Relaxed structures from a DFT study of interstitial F in amorphous In-Ga oxide (In:Ga = 1:5)

They can include metastable forms and reference structures, such as a clean host or a free molecule. Learned potentials proposed many of the starting structures, and made any amorphous part.

A periodic cell (FGa60In12O108, charge -1), relaxed in r2SCAN:
181
Lattice="13.0567 0 0 0 13.0567 0 0 0 13.0567" pbc="T T T"
O 5.147 10.672 0.038
Ga 11.403 1.26 0.202
O 12.775 2.525 0.206
O 12.47 10.233 0.2
Ga 9.622 5.429 0.417
In 0.983 11.597 0.378
O 1.85 0.466 0.556
O 5.968 5.515 0.583
In 7.125 10.44 0.588
Ga 6.345 1.325 0.795
O 4.624 0.451 0.89
O 12.831 7.418 0.9
O 9.812 8.732 0.941
Ga 12.029 4.055 0.988
Ga 2.253 4.011 1.15
O 3.252 5.512 1.213
O 10.904 0.096 1.523
F 10.69 2.684 1.472
Ga 2.901 8.721 1.522
Ga 9.643 11.782 1.523
O 0.581 4.738 1.615
O 8.447 6.319 1.666
O 2.217 10.364 1.74
Ga 3.071 1.062 1.756
O 4.48 7.819 1.832
In 11.641 9.161 1.863
O 10.799 5.153 1.972
O 7.894 11.987 2.119
Ga 6.785 5.556 2.234
O 7.247 9.1 2.233
O 3.007 2.784 2.308
Ga 0.439 6.502 2.343
Ga 8.758 8.008 2.311
O 6.757 1.56 2.549
O 1.985 7.526 2.619
O 0.303 11.848 2.605
O 10.701 10.888 2.708
O 7.732 4.093 2.93
Ga 3.373 6.325 2.892
Ga 5.748 8.364 3.057
Ga 11.748 12.535 3.127
O 5.204 4.574 3.347
Ga 1.138 10.359 3.27
O 12.986 8.944 3.43
Ga 7.169 12.985 3.441
O 2.692 0.326 3.456
In 9.683 4.44 3.531
O 6.573 6.797 3.623
O 10.057 8.07 3.585
O 12.667 1.27 3.666
Ga 6.368 3.059 3.719
O 2.359 4.944 3.709
O 5.525 12.214 3.738
O 12.98 6.2 4.088
Ga 3.488 3.513 4.167
O 4.795 9.429 4.169
Ga 4.299 0.378 4.39
Ga 1.278 1.13 4.415
O 4.791 2.119 4.4
O 4.026 6.997 4.508
O 9.786 2.605 4.596
O 2.204 10.236 4.695
O 10.783 12.944 4.684
Ga 0.866 4.557 4.801
Ga 11.448 1.863 4.941
Ga 5.366 5.76 4.923
O 1.855 2.789 4.978
O 12.176 3.808 5.015
O 7.742 0.584 5.067
Ga 12.954 7.82 5.056
Ga 10.029 8.781 5.243
Ga 5.123 10.899 5.198
Ga 3.264 8.618 5.272
O 6.943 3.293 5.53
O 9.627 5.351 5.46
O 9.215 10.373 5.645
Ga 8.416 2.201 5.756
O 4.358 4.377 5.778
O 1.583 7.853 5.839
O 11.785 9.129 5.772
O 1.026 0.042 5.926
O 4.18 12.477 5.922
O 6.748 10.947 6.033
Ga 10.065 11.973 6.04
Ga 11.325 4.963 6.252
O 6.485 6.257 6.332
In 2.272 11.445 6.428
O 1.587 4.949 6.547
O 8.813 7.952 6.48
O 3.889 9.951 6.491
Ga 8.336 6.122 6.578
O 12.095 6.612 6.617
Ga 5.314 3.084 6.75
O 11.534 1.415 6.768
Ga 7.838 9.623 6.896
In 6.902 12.814 6.898
Ga 2.05 6.647 7.15
O 3.756 7.26 7.235
O 3.638 2.299 7.279
O 8.932 12.777 7.325
Ga 0.103 0.719 7.38
Ga 2.267 3.468 7.428
Ga 12.153 10.02 7.38
O 6.104 1.522 7.545
O 11.143 11.535 7.526
O 8.913 2.45 7.56
Ga 5.535 7.241 7.596
O 6.249 8.921 7.628
O 0.862 10.338 7.605
O 0.83 2.395 7.848
O 11.337 4.182 7.864
Ga 10.74 2.515 8.121
O 8.374 5.147 8.163
O 5.917 3.996 8.361
Ga 12.156 6.993 8.449
In 4.591 10.127 8.405
O 3.008 12.104 8.378
In 4.262 0.707 8.508
O 11.421 8.73 8.54
O 8.799 10.186 8.482
O 5.691 12.019 8.486
Ga 7.663 3.366 8.626
O 0.959 6.703 8.703
Ga 9.505 11.887 8.835
O 0.328 12.901 8.952
O 2.56 4.218 9.24
O 5.748 6.866 9.368
Ga 9.76 8.904 9.391
In 1.559 11.08 9.499
O 11.66 1.786 9.598
Ga 0.28 2.582 9.587
O 11.017 6.341 9.736
O 3.045 9.615 9.722
Ga 5.527 5.101 9.797
O 8.278 7.861 9.788
Ga 1.456 5.501 10.032
In 8.857 5.882 10.065
O 8.014 12.327 10.135
O 4.535 2.035 10.181
Ga 6.356 11.666 10.183
O 7.625 2.337 10.273
O 9.851 3.899 10.285
O 0.035 4.291 10.279
O 5.769 9.933 10.257
O 10.43 12.321 10.355
Ga 12.179 12.846 10.36
O 1.65 1.894 10.606
Ga 11.417 4.824 10.724
Ga 6.574 8.242 10.661
O 12.934 11.056 10.662
Ga 3.209 3.187 10.834
O 7.071 4.973 10.822
Ga 6.097 1.547 11.14
O 13.055 8.147 11.089
O 10.357 9.324 11.103
O 5.232 12.808 11.117
O 4.371 4.699 11.164
Ga 9.025 2.809 11.508
Ga 12.154 9.645 11.508
In 3.868 9.523 11.624
O 1.898 6.029 11.707
O 5.078 7.822 11.724
Ga 8.957 12.781 11.681
O 2.712 11.4 12.041
O 12.704 0.292 12.108
O 9.92 1.319 12.108
O 9.296 6.58 12.052
O 7.547 8.995 12.155
Ga 9.261 8.393 12.279
Ga 1.124 1.679 12.383
Ga 0.909 7.438 12.444
O 7.318 0.601 12.463
Ga 6.731 4.337 12.519
O 11.246 4.819 12.546
O 2.468 3.081 12.628
In 4.093 6.285 12.595
Ga 4.269 12.232 12.629
O 5.856 2.699 12.676
O 2.569 8.292 12.826
O 8.517 3.913 12.935
O 9.003 11.375 12.9

A periodic cell (FGa60In12O108, charge -1), relaxed in HSE06:
181
Lattice="13.0567 0 0 0 13.0567 0 0 0 13.0567" pbc="T T T"
O 5.191 10.672 0.034
Ga 11.399 1.256 0.193
O 12.773 2.518 0.231
O 12.518 10.246 0.196
Ga 9.618 5.418 0.423
In 1.042 11.575 0.438
O 1.831 0.469 0.557
O 5.968 5.515 0.576
In 7.147 10.423 0.598
Ga 6.348 1.336 0.794
O 4.625 0.464 0.896
O 12.842 7.429 0.903
O 9.836 8.718 0.943
Ga 12.023 4.046 0.997
Ga 2.249 4.026 1.138
O 3.253 5.525 1.198
O 10.918 0.09 1.518
F 10.672 2.67 1.451
Ga 2.905 8.707 1.527
Ga 9.646 11.794 1.524
O 0.575 4.745 1.603
Ga 3.062 1.082 1.737
O 8.443 6.32 1.661
In 11.663 9.177 1.842
O 2.234 10.346 1.783
O 4.482 7.827 1.853
O 10.778 5.119 1.983
O 7.907 11.978 2.133
Ga 6.781 5.559 2.229
O 7.254 9.089 2.234
O 3.002 2.797 2.287
Ga 0.441 6.5 2.341
Ga 8.769 8.005 2.307
O 6.768 1.559 2.545
O 1.983 7.515 2.609
O 0.313 11.824 2.632
O 10.715 10.885 2.682
O 7.722 4.096 2.93
Ga 3.373 6.324 2.889
Ga 5.755 8.365 3.069
Ga 11.754 12.527 3.124
O 5.203 4.572 3.339
Ga 1.144 10.335 3.299
O 2.694 0.341 3.433
O 12.977 8.937 3.428
Ga 7.178 12.987 3.441
In 9.657 4.435 3.538
O 6.564 6.789 3.62
O 10.035 8.062 3.599
O 12.666 1.255 3.671
Ga 6.357 3.058 3.712
O 2.362 4.941 3.7
O 5.541 12.21 3.744
O 12.988 6.195 4.085
Ga 3.489 3.51 4.155
O 4.825 9.407 4.218
Ga 4.3 0.369 4.363
Ga 1.283 1.128 4.405
O 4.782 2.11 4.366
O 4.021 6.99 4.506
O 9.788 2.611 4.605
O 2.214 10.216 4.715
O 10.784 12.928 4.68
Ga 0.874 4.55 4.799
Ga 11.448 1.859 4.93
O 1.854 2.788 4.95
Ga 5.364 5.758 4.914
O 12.186 3.805 5.018
O 7.755 0.569 5.071
Ga 12.95 7.81 5.053
Ga 10.015 8.779 5.244
Ga 5.124 10.901 5.208
Ga 3.281 8.601 5.315
O 6.938 3.269 5.519
O 9.618 5.349 5.457
O 9.201 10.367 5.647
Ga 8.412 2.191 5.751
O 4.377 4.365 5.761
O 1.574 7.85 5.843
O 11.772 9.107 5.773
O 1.041 0.054 5.922
O 4.158 12.464 5.885
Ga 10.053 11.966 6.035
O 6.736 10.949 6.069
Ga 11.321 4.957 6.237
O 6.479 6.256 6.332
In 2.275 11.448 6.418
O 1.607 4.946 6.541
O 8.802 7.951 6.482
O 3.888 9.96 6.516
Ga 8.331 6.125 6.578
O 12.096 6.596 6.617
O 11.546 1.414 6.752
Ga 5.317 3.083 6.75
Ga 7.836 9.619 6.909
In 6.905 12.81 6.907
Ga 2.04 6.647 7.147
O 3.749 7.274 7.207
O 3.634 2.327 7.294
O 8.927 12.767 7.328
Ga 0.119 0.736 7.369
Ga 12.141 10.01 7.37
O 6.06 1.491 7.508
Ga 2.262 3.481 7.456
O 11.122 11.513 7.516
O 8.905 2.448 7.556
Ga 5.528 7.243 7.593
O 6.246 8.916 7.639
O 0.846 10.354 7.585
O 11.31 4.177 7.845
O 0.823 2.411 7.855
Ga 10.742 2.506 8.094
O 8.376 5.164 8.173
O 5.938 3.977 8.364
Ga 12.146 6.98 8.441
In 4.609 10.137 8.41
O 2.976 12.151 8.354
In 4.249 0.719 8.496
O 11.417 8.717 8.534
O 8.806 10.174 8.488
O 5.672 12.028 8.501
Ga 7.694 3.392 8.638
O 0.952 6.693 8.699
Ga 9.504 11.877 8.832
O 0.307 12.914 8.937
O 2.546 4.224 9.255
O 5.737 6.856 9.36
Ga 9.769 8.902 9.405
In 1.542 11.098 9.455
O 11.646 1.799 9.578
Ga 0.262 2.588 9.59
O 11.016 6.336 9.735
O 3.062 9.688 9.732
Ga 5.538 5.094 9.791
O 8.284 7.864 9.812
Ga 1.441 5.504 10.04
In 8.858 5.889 10.077
O 8.012 12.314 10.138
O 4.521 2.021 10.184
Ga 6.349 11.676 10.19
O 7.62 2.348 10.273
O 9.837 3.915 10.305
O 0.018 4.3 10.278
O 5.78 9.938 10.262
O 10.425 12.324 10.344
Ga 12.17 12.852 10.35
O 1.63 1.911 10.609
O 12.939 11.067 10.636
Ga 11.405 4.83 10.74
Ga 6.577 8.252 10.675
Ga 3.203 3.182 10.835
O 7.073 4.979 10.822
Ga 6.093 1.555 11.141
O 0.01 8.164 11.1
O 10.377 9.317 11.112
O 5.247 12.815 11.139
O 4.373 4.698 11.15
Ga 9.017 2.806 11.512
Ga 12.176 9.666 11.505
In 3.869 9.535 11.63
O 1.902 6.049 11.7
O 5.064 7.826 11.712
Ga 8.951 12.782 11.677
O 12.684 0.33 12.077
O 9.913 1.317 12.101
O 9.311 6.573 12.056
O 2.749 11.389 12.113
O 7.561 8.977 12.173
Ga 9.278 8.383 12.283
Ga 1.105 1.678 12.381
Ga 0.919 7.454 12.449
O 7.324 0.626 12.463
Ga 6.731 4.34 12.516
O 2.457 3.084 12.622
O 11.246 4.817 12.559
In 4.1 6.276 12.578
O 5.858 2.705 12.673
Ga 4.307 12.226 12.653
O 2.571 8.313 12.829
O 8.509 3.912 12.933
O 8.993 11.388 12.907
